Relaxed structures from a DFT study of S at the coincidence interface of Cu(111) with O-terminated α-quartz SiO2(0001)

They can include metastable forms and reference structures, such as a clean host or a free molecule. Learned potentials proposed many of the starting structures, and made any amorphous part.

A periodic cell (Cu86O36SSi15), relaxed in r2SCAN with the first 21 atoms held:
138
Lattice="7.585 4.3792 0 -7.585 4.3792 0 0.9284 1.6236 25.1475" pbc="T T T"
Si -5.202 5.273 21.644
Si -0.145 5.273 21.644
Si 4.911 5.273 21.644
O -0.626 3.957 22.442
O 4.431 3.957 22.442
O 1.903 8.336 22.442
O -5.014 6.44 22.781
O 0.042 6.44 22.781
O 5.099 6.44 22.781
Cu -2.304 3.803 23.806
Cu 2.752 3.803 23.806
Cu 0.224 8.182 23.806
Cu 0.218 3.717 24.172
Cu -6.228 5.935 24.248
Cu -3.625 5.899 24.156
Cu -1.172 5.935 24.248
Cu 1.432 5.899 24.156
Cu 3.885 5.936 24.248
Cu 6.489 5.899 24.156
Cu -2.31 8.096 24.172
Cu 2.747 8.097 24.172
Cu -2.05 1.399 1.01
Cu 0.505 1.418 1.023
Cu -3.322 3.56 0.991
Cu 1.736 3.56 0.988
Cu -4.579 5.776 1.01
Cu -2.021 5.796 1.024
Cu 0.479 5.779 1.008
Cu 3.032 5.795 1.027
Cu -0.794 7.939 0.987
Cu -5.83 3.573 1.076
Cu -0.774 3.573 1.075
Cu 4.282 3.572 1.073
Cu -2.055 2.852 3.09
Cu 0.492 2.856 3.107
Cu 3.001 2.853 3.088
Cu -5.836 5.048 3.091
Cu -3.31 5.039 3.078
Cu -0.78 5.047 3.091
Cu 1.744 5.042 3.079
Cu 4.277 5.048 3.089
Cu 6.807 5.039 3.077
Cu -2.039 7.233 3.105
Cu 0.472 7.232 3.088
Cu 3.019 7.233 3.112
Cu -0.789 2.122 5.144
Cu 3.001 4.319 5.146
Cu -3.322 6.505 5.146
Cu 1.733 6.502 5.149
Cu 1.745 2.125 5.161
Cu -4.578 4.316 5.166
Cu -2.057 4.311 5.152
Cu 0.471 4.316 5.166
Cu 5.536 4.32 5.154
Cu -0.788 6.504 5.159
Cu 4.273 6.504 5.171
Cu 0.483 8.689 5.155
Cu 0.482 1.39 7.2
Cu -0.807 3.57 7.219
Cu 1.739 3.587 7.225
Cu 4.262 3.587 7.2
Cu -4.583 5.779 7.237
Cu -2.064 5.769 7.197
Cu 0.46 5.774 7.234
Cu 2.992 5.777 7.211
Cu 5.539 5.775 7.237
Cu -0.779 7.961 7.224
Cu 1.746 7.95 7.235
Cu -3.318 3.584 7.257
Cu 0.451 2.84 9.243
Cu 4.237 5.022 9.235
Cu -2.061 7.222 9.227
Cu 3.017 2.878 9.315
Cu -5.863 5.028 9.271
Cu -0.844 5.016 9.261
Cu 6.841 5.043 9.285
Cu -3.322 5.079 9.325
Cu 1.724 5.059 9.293
Cu 0.501 7.232 9.333
Cu 2.994 7.224 9.326
Cu -2.054 2.86 9.358
Cu 1.705 2.137 11.224
Cu 0.43 4.343 11.213
Cu 5.539 4.256 11.21
Cu -0.82 6.473 11.221
Cu -4.665 4.405 11.266
S 4.463 6.245 11.271
Cu 2.948 4.295 11.431
Cu 0.447 8.698 11.433
Cu -0.75 2.158 11.481
Cu -2.076 4.341 11.456
Cu -3.339 6.518 11.463
Cu 1.67 6.533 11.49
Cu 1.046 3.258 13.325
Cu -1.444 7.615 13.331
Cu 3.512 7.665 13.315
O -2.488 4.169 13.407
O 2.623 4.151 13.425
O 0.099 8.562 13.423
O -0.513 2.342 13.533
O -3.015 6.713 13.498
O 1.981 6.673 13.482
Si -2.65 5.425 14.41
Si 2.403 5.416 14.406
Si 7.467 5.433 14.427
O 1.265 1.396 15.208
O -1.246 5.754 15.165
O 3.793 5.79 15.168
O 1.274 5.041 15.51
O 6.31 5.046 15.497
O -3.782 5.088 15.52
Si -5.188 5.328 16.275
Si -0.131 5.317 16.257
Si 4.909 5.33 16.25
O 4.441 3.954 16.949
O -0.592 3.947 16.967
O 1.949 8.321 16.966
O 0.039 6.516 17.319
O 5.091 6.515 17.325
O -5.027 6.508 17.357
Si -1.554 3.23 18.056
Si 3.505 3.234 18.059
Si 0.98 7.609 18.053
O -2.506 4.342 18.73
O 2.553 4.341 18.739
O 0.026 8.721 18.724
O -0.62 2.498 19.147
O -3.127 6.889 19.14
O 1.907 6.878 19.15
Si -2.663 5.508 19.845
Si 7.447 5.501 19.847
Si 2.391 5.505 19.854
O -6.295 5.757 20.549
O -1.232 5.758 20.544
O 3.821 5.764 20.549
O -3.773 5.037 20.913
O 1.287 5.028 20.925
O 6.339 5.024 20.915

A periodic cell (Cu86O36SSi15), relaxed in r2SCAN with the first 21 atoms held:
138
Lattice="7.585 4.3792 0 -7.585 4.3792 0 0.9284 1.6236 25.1475" pbc="T T T"
Si -5.202 5.273 21.644
Si -0.145 5.273 21.644
Si 4.911 5.273 21.644
O -0.626 3.957 22.442
O 4.431 3.957 22.442
O 1.903 8.336 22.442
O -5.014 6.44 22.781
O 0.042 6.44 22.781
O 5.099 6.44 22.781
Cu -2.304 3.803 23.806
Cu 2.752 3.803 23.806
Cu 0.224 8.182 23.806
Cu 0.218 3.717 24.172
Cu -6.228 5.935 24.248
Cu -3.625 5.899 24.156
Cu -1.172 5.935 24.248
Cu 1.432 5.899 24.156
Cu 3.885 5.936 24.248
Cu 6.489 5.899 24.156
Cu -2.31 8.096 24.172
Cu 2.747 8.097 24.172
Cu -2.061 1.411 1.005
Cu 0.497 1.426 1.022
Cu -3.33 3.572 0.991
Cu 1.727 3.569 0.988
Cu -4.588 5.789 1.008
Cu -2.031 5.805 1.024
Cu 0.47 5.789 1.005
Cu 3.027 5.807 1.023
Cu -0.8 7.951 0.989
Cu -5.839 3.582 1.077
Cu -0.783 3.583 1.074
Cu 4.276 3.581 1.074
Cu -2.074 2.873 3.087
Cu 0.473 2.872 3.104
Cu 2.985 2.875 3.088
Cu -5.854 5.066 3.088
Cu -3.328 5.061 3.076
Cu -0.797 5.067 3.088
Cu 1.73 5.06 3.072
Cu 4.26 5.067 3.088
Cu 6.785 5.06 3.071
Cu 0.454 7.248 3.09
Cu -2.052 7.252 3.106
Cu 3.002 7.254 3.111
Cu -0.816 2.15 5.141
Cu -2.084 4.342 5.147
Cu 0.451 4.343 5.149
Cu 2.979 4.351 5.15
Cu -3.344 6.534 5.144
Cu 1.71 6.527 5.147
Cu 0.451 8.718 5.142
Cu 1.722 2.152 5.158
Cu -4.604 4.346 5.162
Cu 5.512 4.347 5.153
Cu -0.815 6.525 5.171
Cu 4.247 6.535 5.168
Cu 0.44 1.426 7.195
Cu -0.832 3.615 7.193
Cu 1.71 3.631 7.217
Cu 4.232 3.629 7.198
Cu -4.609 5.817 7.235
Cu -2.107 5.802 7.218
Cu 0.435 5.799 7.23
Cu 2.965 5.821 7.221
Cu 5.503 5.808 7.233
Cu -0.82 7.997 7.223
Cu 1.702 7.989 7.207
Cu -3.35 3.623 7.253
Cu 0.42 2.901 9.221
Cu -5.923 5.076 9.223
Cu -2.121 7.265 9.242
Cu -2.065 2.882 9.321
Cu 2.983 2.94 9.289
Cu -0.883 5.058 9.257
Cu 1.712 5.115 9.32
Cu 4.204 5.086 9.265
Cu 6.782 5.091 9.305
Cu 0.434 7.255 9.293
Cu 2.949 7.274 9.309
Cu -3.359 5.086 9.366
Cu 1.64 2.212 11.206
Cu 5.476 4.335 11.217
Cu 0.404 4.367 11.213
Cu -0.84 6.505 11.214
S -4.794 4.649 11.27
Cu 4.261 6.448 11.258
Cu 2.948 4.341 11.43
Cu 0.379 8.692 11.431
Cu -0.841 2.158 11.45
Cu -2.059 4.328 11.455
Cu 1.688 6.514 11.472
Cu -3.335 6.583 11.476
Cu 1.024 3.263 13.325
Cu -1.481 7.623 13.322
Cu 3.648 7.613 13.291
O -2.378 4.18 13.417
O 2.602 4.151 13.424
O 0.098 8.511 13.443
O -0.505 2.291 13.472
O -3.045 6.707 13.508
O 2.073 6.697 13.453
Si -2.651 5.423 14.411
Si 2.402 5.426 14.399
Si 7.458 5.406 14.41
O 1.242 1.403 15.201
O -1.309 5.806 15.241
O 3.759 5.756 15.224
O -3.829 5.019 15.452
O 1.216 5.081 15.45
O 6.295 5.058 15.483
Si -5.2 5.318 16.251
Si -0.152 5.334 16.268
Si 4.911 5.322 16.27
O -0.584 3.945 16.962
O 4.488 3.944 16.987
O 1.931 8.326 16.964
O -4.992 6.506 17.317
O 5.099 6.516 17.333
O 0.049 6.504 17.353
Si -1.545 3.234 18.056
Si 3.512 3.228 18.062
Si 0.984 7.611 18.066
O -2.499 4.348 18.726
O 2.548 4.34 18.723
O 0.027 8.722 18.735
O -0.613 2.504 19.151
O -3.153 6.881 19.167
O 1.925 6.887 19.155
Si 2.392 5.501 19.846
Si -2.666 5.501 19.854
Si 7.449 5.507 19.852
O -6.289 5.762 20.546
O -1.236 5.759 20.549
O 3.824 5.751 20.543
O -3.772 5.018 20.921
O 1.283 5.028 20.915
O 6.343 5.031 20.922

A periodic cell (Cu86O36SSi15), relaxed in r2SCAN with the first 21 atoms held:
138
Lattice="7.585 4.3792 0 -7.585 4.3792 0 0.9284 1.6236 25.1475" pbc="T T T"
Si -5.202 5.273 21.644
Si -0.145 5.273 21.644
Si 4.911 5.273 21.644
O -0.626 3.957 22.442
O 4.431 3.957 22.442
O 1.903 8.336 22.442
O -5.014 6.44 22.781
O 0.042 6.44 22.781
O 5.099 6.44 22.781
Cu -2.304 3.803 23.806
Cu 2.752 3.803 23.806
Cu 0.224 8.182 23.806
Cu 0.218 3.717 24.172
Cu -6.228 5.935 24.248
Cu -3.625 5.899 24.156
Cu -1.172 5.935 24.248
Cu 1.432 5.899 24.156
Cu 3.885 5.936 24.248
Cu 6.489 5.899 24.156
Cu -2.31 8.096 24.172
Cu 2.747 8.097 24.172
Cu -2.069 1.416 1.001
Cu 0.489 1.432 1.021
Cu -3.339 3.577 0.987
Cu 1.721 3.577 0.99
Cu -4.599 5.796 1.001
Cu -2.039 5.808 1.022
Cu 0.461 5.793 1.003
Cu 3.018 5.812 1.021
Cu -0.808 7.954 0.987
Cu -5.849 3.588 1.072
Cu -0.789 3.587 1.073
Cu 4.27 3.586 1.073
Cu -2.092 2.884 3.077
Cu 0.46 2.884 3.102
Cu 2.972 2.884 3.088
Cu -5.87 5.079 3.082
Cu -3.347 5.072 3.068
Cu -0.81 5.075 3.086
Cu 1.716 5.071 3.074
Cu 4.244 5.075 3.082
Cu 6.768 5.068 3.064
Cu -2.067 7.257 3.105
Cu 0.439 7.259 3.085
Cu 2.983 7.265 3.101
Cu -0.843 2.166 5.122
Cu -2.105 4.358 5.132
Cu 5.484 4.352 5.144
Cu -3.365 6.54 5.144
Cu 1.686 6.548 5.142
Cu 4.217 6.547 5.144
Cu 0.422 8.737 5.134
Cu 1.697 2.171 5.158
Cu -4.635 4.365 5.152
Cu 0.436 4.361 5.156
Cu 2.957 4.357 5.151
Cu -0.829 6.54 5.168
Cu 0.407 1.452 7.18
Cu -3.395 3.648 7.206
Cu -0.855 3.643 7.18
Cu 1.689 3.647 7.245
Cu 4.198 3.625 7.206
Cu -4.642 5.838 7.237
Cu -2.117 5.818 7.206
Cu 0.422 5.83 7.248
Cu 2.924 5.831 7.2
Cu 5.453 5.822 7.191
Cu -0.854 8.008 7.222
Cu 1.659 8.024 7.199
Cu -2.161 2.943 9.206
Cu 0.402 2.931 9.226
Cu 4.12 5.071 9.231
Cu 6.717 5.093 9.227
Cu 2.884 7.292 9.238
Cu -5.942 5.113 9.251
Cu -3.378 5.121 9.314
Cu -0.874 5.114 9.269
Cu -2.161 7.276 9.259
Cu 0.409 7.32 9.335
Cu 2.93 2.907 9.368
Cu 1.654 5.128 9.369
S -1.127 2.126 11.13
Cu -4.73 4.407 11.216
Cu 5.381 4.366 11.219
Cu 4.097 6.546 11.212
Cu 1.61 2.179 11.304
Cu 0.344 4.362 11.311
Cu -0.897 6.534 11.251
Cu -2.173 4.365 11.409
Cu 2.88 4.365 11.434
Cu 0.361 8.761 11.409
Cu -3.411 6.567 11.515
Cu 1.623 6.589 11.519
Cu -1.516 7.748 13.346
Cu 3.505 7.725 13.318
O -0.032 8.785 13.328
Cu 1.152 3.365 13.445
O -2.471 4.173 13.366
O 2.729 4.269 13.405
O -2.989 6.707 13.563
O 1.977 6.775 13.594
O -0.358 2.604 13.996
Si -2.546 5.402 14.42
Si 2.5 5.493 14.444
Si 7.547 5.517 14.52
O -1.099 5.712 15.092
O -6.142 5.513 15.185
O 3.915 5.838 15.163
O -3.601 5.024 15.596
O 1.412 5.041 15.563
O 6.415 5.005 15.581
Si -0.027 5.34 16.248
Si -5.033 5.259 16.315
Si 5.002 5.362 16.276
O -0.502 4.021 17.035
O 4.477 4.017 16.99
O 2.145 8.308 17.126
O 0.109 6.599 17.246
O -4.956 6.534 17.299
O 5.17 6.57 17.322
Si -1.5 3.286 18.073
Si 3.526 3.263 18.057
Si 1.027 7.635 18.082
O 2.54 4.342 18.739
O -2.488 4.378 18.73
O 0.052 8.766 18.699
O -0.601 2.54 19.186
O -3.129 6.916 19.16
O 1.835 6.857 19.236
Si 7.451 5.52 19.846
Si -2.659 5.532 19.852
Si 2.377 5.482 19.878
O -1.224 5.775 20.548
O -6.293 5.761 20.556
O 3.813 5.756 20.555
O -3.768 5.045 20.918
O 6.336 5.027 20.904
O 1.294 4.979 20.96

A periodic cell (Cu86O36SSi15), relaxed in r2SCAN with the first 21 atoms held:
138
Lattice="7.585 4.3792 0 -7.585 4.3792 0 0.9284 1.6236 25.1475" pbc="T T T"
Si -5.202 5.273 21.644
Si -0.145 5.273 21.644
Si 4.911 5.273 21.644
O -0.626 3.957 22.442
O 4.431 3.957 22.442
O 1.903 8.336 22.442
O -5.014 6.44 22.781
O 0.042 6.44 22.781
O 5.099 6.44 22.781
Cu -2.304 3.803 23.806
Cu 2.752 3.803 23.806
Cu 0.224 8.182 23.806
Cu 0.218 3.717 24.172
Cu -6.228 5.935 24.248
Cu -3.625 5.899 24.156
Cu -1.172 5.935 24.248
Cu 1.432 5.899 24.156
Cu 3.885 5.936 24.248
Cu 6.489 5.899 24.156
Cu -2.31 8.096 24.172
Cu 2.747 8.097 24.172
Cu -2.033 1.399 1.009
Cu 0.525 1.42 1.016
Cu -3.308 3.561 0.986
Cu 1.751 3.557 0.986
Cu -4.557 5.779 1.006
Cu -2.001 5.797 1.016
Cu 0.497 5.776 1.008
Cu 3.052 5.797 1.017
Cu -0.777 7.94 0.989
Cu -5.813 3.572 1.069
Cu -0.759 3.571 1.07
Cu 4.301 3.575 1.07
Cu -2.024 2.854 3.083
Cu 0.523 2.854 3.101
Cu 3.039 2.852 3.082
Cu -5.8 5.048 3.073
Cu -3.271 5.041 3.067
Cu -0.744 5.044 3.085
Cu 1.782 5.033 3.069
Cu 4.31 5.048 3.085
Cu 6.838 5.042 3.067
Cu -2 7.233 3.101
Cu 0.509 7.228 3.08
Cu 3.055 7.229 3.1
Cu -0.747 2.127 5.136
Cu 1.797 2.122 5.143
Cu -4.526 4.316 5.133
Cu -2.002 4.315 5.141
Cu 3.057 4.31 5.142
Cu 5.586 4.319 5.149
Cu -3.261 6.503 5.139
Cu 1.79 6.49 5.134
Cu 0.526 8.692 5.123
Cu 0.528 4.314 5.159
Cu -0.728 6.5 5.157
Cu 4.324 6.5 5.165
Cu 0.531 1.396 7.168
Cu -3.244 3.587 7.214
Cu -0.735 3.588 7.208
Cu 1.815 3.578 7.218
Cu 4.335 3.581 7.204
Cu -4.499 5.777 7.201
Cu -1.979 5.768 7.204
Cu 0.549 5.763 7.243
Cu 3.07 5.751 7.204
Cu 5.6 5.773 7.245
Cu 1.806 7.948 7.164
Cu -0.718 7.961 7.211
Cu 0.533 2.861 9.22
Cu -5.751 5.046 9.156
Cu 3.091 7.197 9.206
Cu -1.957 2.864 9.327
Cu 3.095 2.859 9.311
Cu -3.216 5.041 9.298
Cu -0.737 5.039 9.303
Cu 1.846 5.037 9.331
Cu 4.336 5.003 9.291
Cu 6.871 5.052 9.283
Cu -1.994 7.212 9.252
Cu 0.567 7.205 9.273
S 0.698 8.692 11.138
Cu 1.806 2.082 11.213
Cu -4.507 4.291 11.204
Cu 0.508 4.287 11.242
Cu 4.316 6.441 11.222
Cu 5.577 4.291 11.293
Cu -0.731 6.471 11.304
Cu -0.759 2.095 11.406
Cu -3.244 6.487 11.382
Cu 1.789 6.468 11.416
Cu -2.01 4.268 11.501
Cu 3.033 4.27 11.517
O -0.333 2.088 13.314
Cu 1.159 3.112 13.339
Cu 3.669 7.516 13.317
O -3.113 6.59 13.36
O 2.052 6.695 13.376
Cu -1.544 7.511 13.443
O -2.376 4.08 13.56
O 2.623 4.165 13.565
O -0.063 8.279 14.052
Si -2.875 5.373 14.407
Si 2.161 5.464 14.423
Si 7.246 5.389 14.534
O 0.738 5.129 15.121
O -4.268 5.034 15.159
O 5.789 5.482 15.233
O -1.769 5.829 15.502
O 0.835 1.509 15.555
O 3.23 5.853 15.577
Si -0.407 5.348 16.24
Si -5.409 5.338 16.269
Si 4.615 5.46 16.317
O -0.678 3.924 16.951
O 4.467 3.992 16.975
O 1.892 8.32 17.009
O -4.925 6.473 17.299
O 0.014 6.47 17.31
O 4.935 6.556 17.448
Si 3.53 3.222 18.049
Si -1.599 3.221 18.084
Si 0.937 7.561 18.064
O 2.536 4.297 18.733
O -2.492 4.362 18.779
O -0.02 8.659 18.759
O -0.623 2.461 19.119
O 1.878 6.828 19.146
O -3.12 6.905 19.161
Si 2.384 5.465 19.848
Si 7.442 5.476 19.845
Si -2.656 5.533 19.873
O -6.288 5.735 20.53
O 3.816 5.738 20.541
O -1.223 5.792 20.56
O 1.287 4.998 20.934
O 6.348 5.033 20.941
O -3.759 5.052 20.944

A periodic cell (Cu87O36SSi15), relaxed in r2SCAN with the first 21 atoms held:
139
Lattice="7.585 4.3792 0 -7.585 4.3792 0 0.9284 1.6236 25.1475" pbc="T T T"
Si -5.202 5.273 21.644
Si -0.145 5.273 21.644
Si 4.911 5.273 21.644
O -0.626 3.957 22.442
O 4.431 3.957 22.442
O 1.903 8.336 22.442
O -5.014 6.44 22.781
O 0.042 6.44 22.781
O 5.099 6.44 22.781
Cu -2.304 3.803 23.806
Cu 2.752 3.803 23.806
Cu 0.224 8.182 23.806
Cu 0.218 3.717 24.172
Cu -6.228 5.935 24.248
Cu -3.625 5.899 24.156
Cu -1.172 5.935 24.248
Cu 1.432 5.899 24.156
Cu 3.885 5.936 24.248
Cu 6.489 5.899 24.156
Cu -2.31 8.096 24.172
Cu 2.747 8.097 24.172
Cu -2.056 1.405 0.995
Cu 0.5 1.425 1.012
Cu -3.329 3.564 0.978
Cu 1.725 3.567 0.977
Cu -4.587 5.784 0.995
Cu -2.03 5.804 1.011
Cu 0.467 5.788 0.992
Cu 3.029 5.801 1.01
Cu -0.799 7.946 0.98
Cu -5.835 3.577 1.063
Cu -0.783 3.579 1.062
Cu 4.276 3.577 1.06
Cu -3.325 5.049 3.049
Cu 1.728 5.055 3.046
Cu -2.07 2.862 3.066
Cu 0.473 2.869 3.084
Cu 2.982 2.865 3.057
Cu -5.852 5.058 3.066
Cu -0.796 5.063 3.062
Cu 4.264 5.058 3.062
Cu 6.793 5.053 3.057
Cu -2.053 7.247 3.082
Cu 0.46 7.248 3.068
Cu 3.007 7.239 3.084
Cu -0.81 2.143 5.118
Cu 1.714 2.14 5.121
Cu -4.602 4.322 5.117
Cu -2.075 4.331 5.113
Cu 0.446 4.343 5.12
Cu 2.977 4.332 5.099
Cu 5.519 4.338 5.125
Cu -3.349 6.519 5.094
Cu -0.811 6.529 5.127
Cu 1.715 6.52 5.112
Cu 4.257 6.511 5.13
Cu 0.456 8.713 5.132
Cu 4.235 3.613 7.136
Cu -2.094 5.799 7.144
Cu 0.436 1.415 7.186
Cu -3.34 3.576 7.175
Cu -0.822 3.607 7.178
Cu 1.694 3.61 7.159
Cu -4.629 5.777 7.151
Cu 0.433 5.817 7.18
Cu 2.973 5.794 7.153
Cu 5.527 5.8 7.206
Cu -0.804 8 7.21
Cu 1.707 7.975 7.191
Cu 2.952 2.879 9.144
Cu -3.37 5.007 9.147
Cu 0.424 2.868 9.232
Cu -5.939 5.054 9.239
Cu -0.849 5.073 9.198
Cu 1.677 5.098 9.18
Cu 4.24 5.089 9.184
Cu 2.941 7.231 9.238
Cu -2.087 7.286 9.168
Cu -2.05 2.899 9.306
Cu 6.757 5.084 9.35
Cu 0.449 7.266 9.326
Cu 2.877 4.452 11.129
S -3.283 6.351 11.092
Cu 1.701 2.204 11.226
Cu -4.654 4.332 11.198
Cu 0.403 4.39 11.165
Cu 4.238 6.499 11.21
Cu 5.427 4.339 11.304
Cu -0.846 6.532 11.255
Cu -2.077 4.312 11.424
Cu 0.427 8.733 11.414
Cu -0.819 2.175 11.495
Cu 1.682 6.547 11.499
Cu 3.563 2.983 12.828
Cu 0.912 3.368 13.319
Cu 3.592 7.632 13.321
O -2.526 4.318 13.384
O 0.349 8.584 13.408
O 2.156 6.52 13.522
Cu -1.186 7.618 13.473
O -0.557 2.285 13.561
O 2.509 3.955 14.016
O -2.682 6.86 14.165
Si 7.628 5.431 14.429
Si -2.467 5.336 14.633
Si 2.558 5.43 14.646
O -6.141 5.799 15.166
O 4.06 5.792 15.154
O -0.985 5.291 15.278
O 6.543 4.969 15.555
O -3.653 4.928 15.664
O 1.568 5.381 15.919
Si -5.078 5.35 16.311
Si 5.149 5.366 16.282
Si 0.068 5.341 16.495
O 1.939 8.417 17.05
O 4.605 4.086 17.088
O 5.371 6.642 17.236
O -4.883 6.605 17.297
O -0.211 4.021 17.37
O -0.085 6.679 17.384
Si 3.584 3.325 18.085
Si 0.94 7.707 18.105
Si -1.43 3.318 18.169
O -2.488 4.429 18.678
O 2.575 4.4 18.734
O 0.003 8.844 18.752
O 1.857 6.92 19.182
O -3.129 6.954 19.215
O -0.748 2.558 19.407
Si -2.666 5.544 19.85
Si 2.388 5.546 19.861
Si 7.423 5.539 19.944
O 3.834 5.789 20.544
O -6.296 5.794 20.579
O -1.233 5.762 20.553
O -3.782 5.028 20.895
O 1.295 5.038 20.932
O 6.362 4.956 21.001

A periodic cell (Cu87O36SSi15), relaxed in r2SCAN with the first 21 atoms held:
139
Lattice="7.585 4.3792 0 -7.585 4.3792 0 0.9284 1.6236 25.1475" pbc="T T T"
Si -5.202 5.273 21.644
Si -0.145 5.273 21.644
Si 4.911 5.273 21.644
O -0.626 3.957 22.442
O 4.431 3.957 22.442
O 1.903 8.336 22.442
O -5.014 6.44 22.781
O 0.042 6.44 22.781
O 5.099 6.44 22.781
Cu -2.304 3.803 23.806
Cu 2.752 3.803 23.806
Cu 0.224 8.182 23.806
Cu 0.218 3.717 24.172
Cu -6.228 5.935 24.248
Cu -3.625 5.899 24.156
Cu -1.172 5.935 24.248
Cu 1.432 5.899 24.156
Cu 3.885 5.936 24.248
Cu 6.489 5.899 24.156
Cu -2.31 8.096 24.172
Cu 2.747 8.097 24.172
Cu -2.038 1.403 0.999
Cu 0.52 1.421 1.009
Cu -3.311 3.563 0.979
Cu 1.747 3.558 0.978
Cu -4.563 5.781 0.997
Cu -2.006 5.801 1.009
Cu 0.491 5.78 0.995
Cu 3.049 5.802 1.006
Cu -0.782 7.943 0.982
Cu -5.817 3.573 1.059
Cu -0.763 3.574 1.06
Cu 4.296 3.577 1.061
Cu 1.773 5.04 3.044
Cu -2.031 2.862 3.066
Cu 0.514 2.857 3.083
Cu 3.031 2.856 3.064
Cu -5.811 5.049 3.057
Cu -3.281 5.047 3.054
Cu 6.827 5.047 3.052
Cu -0.752 5.052 3.064
Cu 4.3 5.056 3.063
Cu -2.013 7.24 3.087
Cu 0.496 7.235 3.06
Cu 3.046 7.238 3.081
Cu -0.758 2.135 5.114
Cu 1.785 2.119 5.116
Cu -4.537 4.324 5.115
Cu -2.009 4.328 5.118
Cu 0.516 4.319 5.121
Cu 3.044 4.317 5.107
Cu 5.564 4.332 5.125
Cu -3.277 6.511 5.125
Cu -0.749 6.509 5.129
Cu 1.773 6.501 5.096
Cu 4.312 6.515 5.129
Cu 0.509 8.698 5.102
Cu 0.514 1.401 7.145
Cu 3.056 5.769 7.14
Cu 1.788 7.961 7.13
Cu -3.246 3.611 7.177
Cu -0.742 3.602 7.181
Cu 1.8 3.566 7.159
Cu 4.312 3.592 7.188
Cu -4.514 5.782 7.191
Cu -2.005 5.784 7.192
Cu 0.521 5.772 7.174
Cu 5.568 5.802 7.204
Cu -0.757 7.974 7.166
Cu -5.77 5.045 9.142
Cu 3.095 7.23 9.133
Cu 0.524 2.861 9.193
Cu 1.814 5.003 9.167
Cu 4.302 5.038 9.248
Cu 6.816 5.07 9.192
Cu 0.525 7.229 9.18
Cu -1.95 2.89 9.306
Cu 3.092 2.862 9.293
Cu -3.248 5.057 9.315
Cu -0.755 5.068 9.265
Cu -2.017 7.22 9.254
Cu 1.887 6.389 11.094
S 0.551 8.978 11.131
Cu 1.835 2.148 11.216
Cu -4.559 4.264 11.22
Cu 0.52 4.329 11.175
Cu 5.584 4.341 11.237
Cu 4.334 6.495 11.2
Cu -0.682 6.515 11.292
Cu -1.996 4.316 11.429
Cu 3.093 4.3 11.421
Cu -0.749 2.169 11.511
Cu -3.225 6.513 11.454
Cu 1.12 7.761 12.812
Cu 1.098 3.284 13.321
O -2.297 4.104 13.416
O 2.552 4.38 13.369
Cu 3.703 7.568 13.35
Cu -1.742 7.682 13.45
O -0.366 2.221 13.533
O -3.187 6.567 13.527
O 2.15 6.91 14.122
O -0.213 8.404 14.072
Si -2.599 5.337 14.42
Si 2.462 5.407 14.611
Si 7.494 5.5 14.683
O -6.159 5.778 15.209
O -1.209 5.755 15.163
O 3.913 5.503 15.313
O -3.682 4.914 15.554
O 1.288 4.911 15.614
O 6.477 5.535 15.931
Si -5.06 5.311 16.305
Si -0.132 5.31 16.296
Si 4.986 5.402 16.509
O -0.679 3.976 17.015
O 1.991 8.381 17.067
O 4.72 3.986 17.229
O 0.078 6.543 17.311
O -4.814 6.55 17.304
O 4.863 6.64 17.535
Si -1.63 3.299 18.137
Si 3.584 3.281 18.144
Si 0.98 7.642 18.087
O 2.546 4.398 18.683
O 0 8.746 18.736
O -2.521 4.473 18.774
O -0.663 2.531 19.183
O 1.871 6.908 19.212
O -3.231 6.964 19.37
Si 2.38 5.516 19.852
Si 7.439 5.528 19.857
Si -2.679 5.566 19.944
O -6.277 5.763 20.529
O 3.815 5.752 20.55
O -1.227 5.813 20.579
O 1.279 5.001 20.913
O 6.352 5.037 20.939
O -3.744 4.992 21.002
